Relaxed structures: amorphous Zn29Sn28Zr22Al21 oxide

A learned potential made each cell by melting and quenching, and DFT then relaxed it at 0 K.

A cell of the glass, with its volume free (Al8O61Sn11Zn11Zr8), relaxed in r2SCAN+rVV10:
99
Lattice="10.5901 0 0 0 10.5901 0 0 0 10.5901" pbc="T T T"
O 6.791 1.801 0.002
Zr 0.093 6.405 0.019
O 9.869 8.358 0.127
O 4.481 6.593 0.426
O 3.817 9.051 0.547
O 0.956 0.155 0.639
O 3.815 3.684 0.574
O 7.015 4.597 0.783
O 8.627 0.226 1.2
Sn 6.403 0.249 1.347
O 9.182 2.799 1.252
Zn 5.223 5.105 1.365
Sn 2.875 7.366 1.388
O 4.538 1.032 1.484
O 1.625 5.702 1.546
O 9.401 5.767 1.62
Zn 7.529 7.531 1.632
Zn 2.8 10.496 1.556
Sn 10.395 9.464 1.719
Al 8.404 4.315 1.785
O 6.024 8.883 1.977
O 1.728 8.83 2.344
Sn 3.775 2.648 2.474
O 8.981 8.329 2.704
Sn 8.938 1.504 2.777
O 5.059 4.059 2.924
O 2.447 1.183 3.093
O 7.027 1.139 3.157
Al 1.178 5.251 3.207
O 3.724 6.955 3.232
O 6.904 6.684 3.315
O 8.028 4.127 3.448
O 10.193 10.587 3.422
O 2.36 3.936 3.593
O 0.726 6.96 3.638
Zr 9.085 6.465 3.844
Sn 5.522 8.043 3.862
O 3.858 9.258 4.012
O 10.018 2.399 4.144
O 10.369 4.844 4.18
Zn 6.235 4.004 4.374
Zr 2.256 7.874 4.447
Zn 8.545 9.329 4.411
O 4.724 1.792 4.459
O 6.62 9.48 4.743
Sn 3.312 0.413 4.818
Zr 0.219 0.935 5.314
O 1.586 9.796 5.269
Zr 6.413 0.909 5.362
Zr 9.041 3.774 5.427
O 9.388 7.861 5.351
O 8.595 0.431 5.469
Sn 2.796 3.948 5.535
O 8.147 5.674 5.505
O 7.22 2.798 5.581
O 2.292 5.958 5.556
O 4.744 4.341 5.845
O 2.2 1.813 5.856
O 5.14 7.354 5.944
O 4.562 10.397 6.36
O 10.035 2.347 6.719
O 2.755 8.201 6.736
Al 4.477 8.702 6.896
O 10.495 10.304 6.939
O 9.912 4.913 7.023
Zr 8.999 6.827 7.076
Al 1.184 9.115 7.102
Al 2.071 6.502 7.237
Sn 5.206 5.655 7.273
O 6.809 0.705 7.448
O 2.034 3.908 7.354
O 0.552 7.431 7.428
Sn 8.65 0.066 7.51
O 7.037 6.254 7.766
Zn 2.724 2.02 7.941
O 8.392 8.728 7.903
O 3.449 5.994 8.236
Sn 0.089 3.583 8.295
O 4.75 8.6 8.644
O 1.669 9.988 8.584
Zn 5.477 0.108 8.733
O 5.685 4.371 8.833
O 4.187 1.458 8.906
O 1.131 2.072 9.088
O 9.201 6.241 9.213
O 9.402 0.705 9.308
O 8.807 3.437 9.305
Zn 2.895 8.872 9.43
Al 0.626 0.478 9.543
Zr 7.48 5.161 9.501
O 0.978 4.891 9.557
Zn 8.162 8.612 9.792
Zn 5.142 2.75 9.944
Zn 2.931 4.928 9.91
O 1.833 7.416 10.218
O 6.438 9.733 10.195
Al 8.532 1.947 10.341
O 6.926 7.174 10.42
Al 5.378 8.207 10.478

A cell of the glass, with its volume free (Al8O61Sn10Zn11Zr9), relaxed in r2SCAN+rVV10:
99
Lattice="10.6658 0 0 0 10.6658 0 0 0 10.6658" pbc="T T T"
O 9.169 1.267 0.061
O 8.848 4.365 0.089
Zn 6.914 4.513 0.071
O 4.461 8.495 0.087
O 6.961 9.949 0.122
O 9.13 7.588 0.215
O 6.654 2.429 0.264
Sn 10.353 5.823 0.263
O 1.293 1.649 0.462
O 2.257 10.186 0.598
O 4.38 1.045 0.728
O 3.465 3.534 0.812
Zr 2.413 8.205 0.817
O 0.95 4.42 0.969
Zn 5.295 10.079 1.107
Al 5.008 2.6 1.31
Zn 8.494 2.663 1.315
O 3.404 6.357 1.288
Zr 5.304 6.955 1.489
O 5.801 4.3 1.739
Al 8.791 7.51 1.907
Zn 2.553 4.673 2.137
O 7.219 6.769 2.073
O 10.159 6.423 2.219
Zr 1.49 0.308 2.417
O 1.591 8.751 2.57
O 5.155 8.774 2.622
O 5.053 2.215 3.1
O 8.084 2.657 3.19
O 10.258 10.623 3.22
O 8.433 8.459 3.318
O 1.948 2.078 3.365
Al 0.43 5.915 3.636
O 5.197 6.166 3.568
O 3.157 10.634 3.637
Zr 5.993 3.947 3.732
O 2.189 5.702 3.721
Zn 8.817 1.056 4.003
O 10.484 4.351 4.045
O 7.708 5.207 4.194
Zr 7.004 7.054 4.246
Zn 1.71 8.418 4.492
Sn 4.553 9.463 4.476
Zn 0.8 2.823 4.718
O 4.191 3.954 4.706
O 0.09 7.264 4.703
Sn 9.686 9.094 4.712
Zr 3.635 1.816 4.758
Zr 8.848 3.759 5.068
Sn 3.747 5.909 5.13
O 3.408 7.929 5.158
O 6.192 8.627 5.218
O 5.195 0.458 5.382
O 9.807 2.005 5.512
O 6.891 3.138 5.618
O 0.654 9.792 5.596
O 8.396 10.424 5.63
O 8.48 7.756 5.901
O 2.082 2.636 6.07
O 5.642 6.05 6.086
O 3.025 10.574 6.417
O 9.455 4.774 6.682
O 2.573 5.423 6.74
Zn 9.929 6.671 6.698
O 4.388 2.235 6.812
Sn 7.2 9.115 6.908
Zn 9.382 0.847 7.099
Al 4.561 0.412 7.329
O 0.705 7.808 7.307
Sn 6.257 2.998 7.483
Zr 1.531 9.821 7.474
Sn 2.958 3.531 7.62
O 5.343 9.429 7.667
Sn 5.824 6.133 8.108
O 8.345 2.282 8.167
O 5.983 1.221 8.333
O 4.806 4.271 8.295
O 7.209 7.565 8.282
O 0.251 0.401 8.43
O 7.256 4.602 8.427
Zr 1.887 6.669 8.437
O 4.073 7.07 8.434
O 8.254 10.113 8.361
Sn 9.276 4.093 8.601
O 10.344 5.792 8.88
O 3.638 10.614 8.898
O 2.352 8.612 8.989
Al 4.183 8.837 8.961
O 2.722 2.313 9.225
O 0.215 3.073 9.249
O 2.335 4.768 9.276
Sn 7.428 0.899 9.705
Zn 7.965 8.573 9.776
Al 0.023 1.429 9.863
Al 3.015 0.872 10.275
Zn 4.016 5.029 10.287
O 5.749 6.007 10.281
Al 1.762 3.37 10.418
O 1.218 7.034 10.47

A cell of the glass, with its volume free (Al8O61Sn11Zn11Zr8), relaxed in r2SCAN+rVV10:
99
Lattice="10.8216 0 0 0 10.8216 0 0 0 10.8216" pbc="T T T"
O 6.687 8.075 0.009
Sn 8.794 7.583 0.129
Zn 2.542 9.562 0.171
O 9.036 3.581 0.385
Sn 0.993 6.401 0.576
O 4.512 2.905 0.728
Zn 10.025 10.32 0.902
Al 6.081 6.474 0.963
O 2.491 7.663 1.102
O 5.804 10.609 1.144
O 3.046 0.364 1.247
O 6.209 4.777 1.426
O 8.386 9.275 1.365
Zr 10.634 2.884 1.451
O 10.406 7.733 1.462
Zn 8.146 4.714 1.643
Al 6.469 9.062 1.561
O 7.875 6.646 1.701
O 0.188 5.016 1.89
O 5.24 7.71 1.933
O 10.312 0.979 2.121
Al 3.633 7.206 2.345
Sn 5.051 3.65 2.602
O 6.586 2.101 2.821
O 3.833 5.443 2.854
Al 3.135 0.729 2.977
Zn 6.062 0.317 3.109
O 8.977 3.729 3.14
Zr 9.034 8.281 3.21
O 3.641 2.428 3.319
O 0.691 2.889 3.381
O 6.895 9.148 3.363
Al 0.038 0.509 3.734
O 10.149 9.703 3.732
O 4.378 10.575 3.66
Al 7.595 2.989 3.938
Sn 10.658 4.689 3.91
O 3.062 7.775 3.913
O 1.774 0.35 4.076
O 6.359 4.23 4.18
O 9.861 6.516 4.277
Zn 2.323 3.151 4.511
O 1.678 5.056 4.74
Sn 3.487 6.069 4.884
O 5.526 6.699 4.94
Al 6.369 8.291 4.902
Zn 3.641 9.344 4.887
O 8.09 8.039 5.224
O 10.533 1.089 5.387
O 7.972 2.402 5.505
O 4.172 4.378 5.758
O 10.263 4.14 5.876
Al 9.132 6.822 5.868
O 5.357 9.199 5.956
Zr 6.225 5.025 6.093
O 2.526 2.268 6.242
Zr 1.452 0.525 6.375
Zn 0.973 5.425 6.615
O 2.514 6.712 6.582
O 2.904 9.989 6.577
O 8.093 5.659 6.696
Zr 9.628 2.358 6.75
Zn 6.802 1.655 6.935
O 5.023 1.025 7.077
O 10.284 6.943 7.215
Sn 4.092 2.868 7.334
O 6.005 3.446 7.382
O 8.422 0.738 7.492
O 5.372 6.179 7.599
O 0.415 9.971 7.553
Sn 4.603 9.972 7.691
O 0.565 1.809 7.927
O 0.474 4.624 8.336
O 8.776 3.377 8.385
Zr 9.312 5.285 8.436
Sn 3.37 6.519 8.354
O 6.548 9.33 8.356
O 3.302 4.528 8.472
O 4.298 8.21 8.692
Zr 0.212 8.423 8.656
Sn 6.148 7.388 8.992
O 3.309 2.175 9.116
Sn 7.912 10.554 9.114
Sn 1.676 3.382 9.301
O 1.764 7.277 9.327
O 9.094 8.843 9.345
Zn 0.263 0.651 9.47
O 7.812 6.299 9.451
O 3.832 10.461 9.554
O 6.567 1.216 9.702
Zn 8.069 2.439 10.039
O 10.248 6.441 10.035
O 9.235 0.697 10.254
O 4.987 6.164 10.332
O 0.674 9.754 10.372
Zn 4.105 4.476 10.566
O 0.805 2.229 10.667
Zr 4.647 0.989 10.781
O 2.101 4.778 10.798

A cell of the glass, with its volume free (Al8O61Sn11Zn11Zr8), relaxed in r2SCAN+rVV10:
99
Lattice="10.648 0 0 0 10.648 0 0 0 10.648" pbc="T T T"
Zr 7.518 6.728 0.286
O 1.255 10.426 0.254
O 6.721 2.13 0.394
Sn 10.301 4.58 0.361
O 3.635 7.271 0.476
O 9.451 6.37 0.583
Sn 4.946 1.272 0.941
O 4.375 9.804 1.185
O 2.922 1.349 1.428
O 4.749 3.293 1.395
O 8.989 0.764 1.615
O 1.091 5.028 1.693
O 1.33 8.04 1.697
O 9.026 3.883 1.845
Zr 2.609 3.542 1.904
Zr 6.724 3.899 1.901
Zn 10.141 7.737 1.865
O 8.239 8.366 1.945
Sn 2.203 9.912 1.863
Al 2.818 7.113 2.037
O 6.936 5.981 2.215
O 5.951 0.416 2.577
O 0.868 2.599 2.686
O 3.3 5.553 2.716
Sn 9.531 2.183 2.992
Al 4.855 9.623 3.037
O 3.419 8.496 3.079
O 7.444 2.408 3.25
Zn 10.639 4.848 3.305
Zr 7.856 10.301 3.365
O 1.374 10.485 3.531
O 9.852 6.635 3.599
Sn 7.8 7.189 3.613
O 3.461 2.992 3.712
O 6.106 8.545 3.74
O 5.827 4.018 3.897
Zn 2.072 1.592 4.003
O 3.978 0.144 4.098
O 9.395 0.59 4.212
Sn 4.133 4.922 4.377
O 9.631 3.596 4.501
O 8.599 8.796 4.537
Zr 5.501 1.726 4.623
O 1.554 7.746 4.822
Zn 7.683 3.822 4.942
O 6.751 0.218 5.134
O 1.022 5.195 5.108
O 7.574 5.851 5.094
Al 0.189 6.784 5.133
Zr 2.38 9.436 5.072
O 4.641 6.429 5.65
Zn 5.48 8.294 5.646
O 1.715 2.107 5.809
Zn 9.723 9.752 5.755
O 6.885 2.499 6.066
Sn 0.298 3.67 6.139
O 3.744 4.071 6.092
O 0.893 10.13 6.282
O 4.463 1.497 6.435
O 3.936 9.241 6.381
O 9.856 7.153 6.531
O 10.003 2.023 6.795
Al 7.35 0.955 6.896
Al 3.148 2.636 7.001
Zr 8.008 6.197 7.031
O 6.753 7.871 7.018
Al 0.791 1.009 7.159
O 9.42 4.663 7.24
O 8.582 10.292 7.207
Sn 4.571 5.346 7.412
O 1.663 3.545 7.732
O 6.472 5.037 7.841
O 2.528 1.049 7.921
Sn 4.258 10.592 7.856
O 6.217 10.55 7.972
Zn 9.137 3.055 8.204
Zn 10.426 6.762 8.449
O 4.143 3.616 8.536
O 3.089 6.023 8.533
Sn 7.517 9.061 8.469
O 7.583 1.989 8.576
O 0.322 0.89 8.906
O 8.426 7.204 8.925
O 0.767 8.251 8.964
Al 2.239 4.521 9.067
O 3.818 9.08 9.112
Zn 6.159 3.437 9.172
Zn 2.46 7.665 9.361
O 0.672 5.336 9.462
Zn 10.54 9.74 9.574
O 4.168 1.051 9.745
Zr 2.048 1.385 9.945
O 8.607 9.996 9.938
O 9.697 2.904 10.081
O 6.319 8.263 10.142
Sn 8.449 1.301 10.387
O 2.133 3.379 10.485
Al 4.646 8.579 10.547
O 6.921 4.84 10.585

A cell of the glass, with its volume free (Al8O61Sn10Zn11Zr9), relaxed in r2SCAN+rVV10:
99
Lattice="10.5967 0 0 0 10.5967 0 0 0 10.5967" pbc="T T T"
Zn 8.458 9.339 0.132
Sn 3.467 1.573 0.234
Al 6.228 3.319 0.164
O 10.272 3.406 0.167
O 7.564 2.199 0.285
Sn 6.08 6.347 0.363
Zn 1.484 3.919 0.565
Sn 8.974 4.935 0.627
Al 6.613 0.759 0.953
O 5.242 1.947 0.985
O 1.639 7.992 0.967
Sn 9.351 1.848 1.208
O 2.816 10.577 1.196
O 0.461 0.679 1.25
O 5.522 4.514 1.402
O 2.524 5.382 1.364
O 9.705 8.714 1.407
O 7.774 6.501 1.489
Sn 4.085 9.069 1.523
O 5.102 7.349 1.783
O 2.677 2.756 1.859
O 10.31 5.702 2.03
O 5.741 10.102 2.015
O 8.034 0.501 2.097
O 8.59 3.653 2.217
Zr 0.952 9.483 2.232
Zr 3.907 4.343 2.542
Zn 1.59 6.504 2.733
Sn 9.067 7.345 2.736
O 2.882 8.728 3.103
O 10.524 2.33 3.235
Zn 1.824 1.768 3.289
Sn 9.94 4.322 3.62
O 0.32 7.833 3.594
Zn 5.235 7.393 3.667
Sn 6.95 10.358 3.714
O 3.898 5.9 3.781
O 8.244 8.735 4.03
O 0.079 10.29 3.99
O 5.973 1.476 4.129
O 8.855 5.998 4.24
O 1.113 5.07 4.289
O 3.105 0.891 4.35
Al 9.934 1.187 4.536
O 4.002 3.469 4.461
O 5.464 9.169 4.632
Zn 3.469 9.628 4.738
O 8.233 0.931 4.892
Al 4.445 1.824 4.951
O 6.122 6.514 5.074
O 9.1 3.691 5.359
Zr 10.031 8.579 5.409
O 6.481 3.808 5.482
Zr 4.62 5.116 5.648
Al 6.997 2.072 5.706
O 0.327 1.864 5.807
Zr 7.709 5.36 5.872
Al 1.319 5.675 5.945
O 1.926 9.453 5.958
Zn 6.308 8.253 6.246
O 2.963 6.269 6.299
O 0.53 7.203 6.387
O 5.397 1.6 6.497
O 8.282 7.492 6.547
O 9.937 10.098 6.721
Sn 1.308 0.522 6.987
O 0.869 4.417 7.086
O 2.887 1.722 7.158
Zr 9.817 3.192 7.233
O 8.086 1.943 7.272
O 6.052 5.64 7.323
O 4.438 8.496 7.344
O 4.028 3.974 7.352
Zr 2.443 8.027 7.433
O 6.952 9.741 7.503
O 8.74 5.007 7.631
Al 4.508 2.071 7.934
Zn 2.202 3.421 7.935
Zr 8.592 0.126 8.154
O 0.153 1.684 8.314
Al 5.151 4.751 8.506
Sn 8.471 6.92 8.489
O 1.625 9.859 8.583
Zr 5.403 9.448 8.898
O 1.798 7.005 8.966
O 9.365 8.681 9.028
O 4.391 0.678 9.157
O 5.431 3.123 9.163
O 6.811 7.578 9.492
O 2.479 2.917 9.791
O 4.544 5.776 9.778
Zn 0.636 0.326 9.862
O 9.717 6.218 9.901
O 9.29 0.487 10.054
Zn 0.344 7.787 10.051
O 7.228 4.783 10.159
O 4.189 8.518 10.217
O 6.823 10.242 10.175
Zn 2.955 6.73 10.47

A cell of the glass, with its volume free (Al8O61Sn11Zn11Zr8), relaxed in r2SCAN+rVV10:
99
Lattice="10.6638 0 0 0 10.6638 0 0 0 10.6638" pbc="T T T"
O 6.593 0.164 0.337
O 9.117 2.88 0.316
O 6.474 3.591 0.409
O 8.45 5.622 0.373
Al 2.555 0.085 0.521
O 9.406 0.171 0.543
O 8.005 8.411 0.489
O 0.7 4.813 0.67
O 0.153 7.556 0.864
O 3.472 8.28 0.905
O 3.815 3.63 1.107
Al 2.377 4.679 1.339
Zn 10.563 9.533 1.459
Zn 8.292 1.689 1.567
O 5.431 5.757 1.592
Sn 9.944 5.879 1.643
O 4.005 0.672 1.656
O 5.727 8.805 1.999
O 1.59 10.366 2.036
Sn 5.654 3.801 2.238
Zn 7.834 8.518 2.432
O 6.55 1.991 2.497
Sn 4.38 7.25 2.505
O 2.853 5.88 2.626
Sn 5.734 0.169 2.652
Zn 3.164 2.197 2.664
O 1.639 3.568 2.794
O 9.528 1.367 3.017
O 9.392 4.257 2.994
O 8.517 6.763 2.966
O 9.752 9.099 3.229
O 0.419 6.337 3.319
O 7.537 10.253 3.358
Al 2.201 10.014 3.631
Sn 10.631 2.806 3.695
O 3.528 8.781 3.713
O 4.314 3.518 3.752
O 6.726 4.536 3.826
Al 8.263 5.284 3.899
O 2.629 1.004 4.243
Zr 1.87 5.3 4.315
O 4.994 6.745 4.411
O 5.182 0.036 4.545
Sn 10.151 7.59 4.537
Zr 9.122 0 4.586
O 1.177 9.115 4.753
O 0.753 3.869 5.227
Zr 5.194 4.693 5.241
O 10.644 1.366 5.257
O 9.006 5.946 5.354
Sn 4.663 8.633 5.433
Sn 3.988 1.219 5.717
O 3.203 5.06 5.783
O 1.008 6.741 5.846
O 9.338 8.888 5.8
O 6.447 8.449 6.102
O 5.071 2.777 6.192
Al 1.636 8.392 6.288
O 8.139 0.459 6.435
O 9.124 3.226 6.574
O 6.675 4.841 6.557
O 3.25 7.717 6.681
O 4.147 10.168 6.723
Zr 0.665 2.517 6.851
Sn 8.537 5.153 7.134
O 2.501 1.621 7.21
Zr 7.873 9.085 7.242
Al 8.575 1.809 7.549
Sn 2.639 5.868 7.533
O 1.305 9.568 7.477
Zn 5.892 3.458 7.849
O 8.359 7.096 7.918
O 1.6 4.069 8.079
O 4.349 5.335 8.249
Zn 2.911 10.289 8.18
O 10.252 1.548 8.279
O 7.399 2.393 8.732
O 9.358 4.579 8.842
O 1.297 6.775 8.753
O 8.987 9.891 8.8
Zn 0.158 10.111 8.84
O 6.7 9.088 9.049
Zn 2.809 2.53 9.065
O 6.827 5.068 9.184
O 4.644 2.924 9.284
Zn 0.444 4.976 9.424
Zr 7.465 6.973 9.762
O 3.852 10.373 9.837
Al 8.065 3.999 10.103
O 5.464 7.138 10.09
Zn 5.966 1.812 10.17
Zr 4.878 4.999 10.19
O 1.429 9.528 10.242
Al 8.104 9.985 10.317
O 1.781 1.571 10.425
Zn 10.513 1.747 10.412
Sn 1.882 7.559 10.539
Zr 5.255 9.119 10.549
O 2.949 5.773 10.63
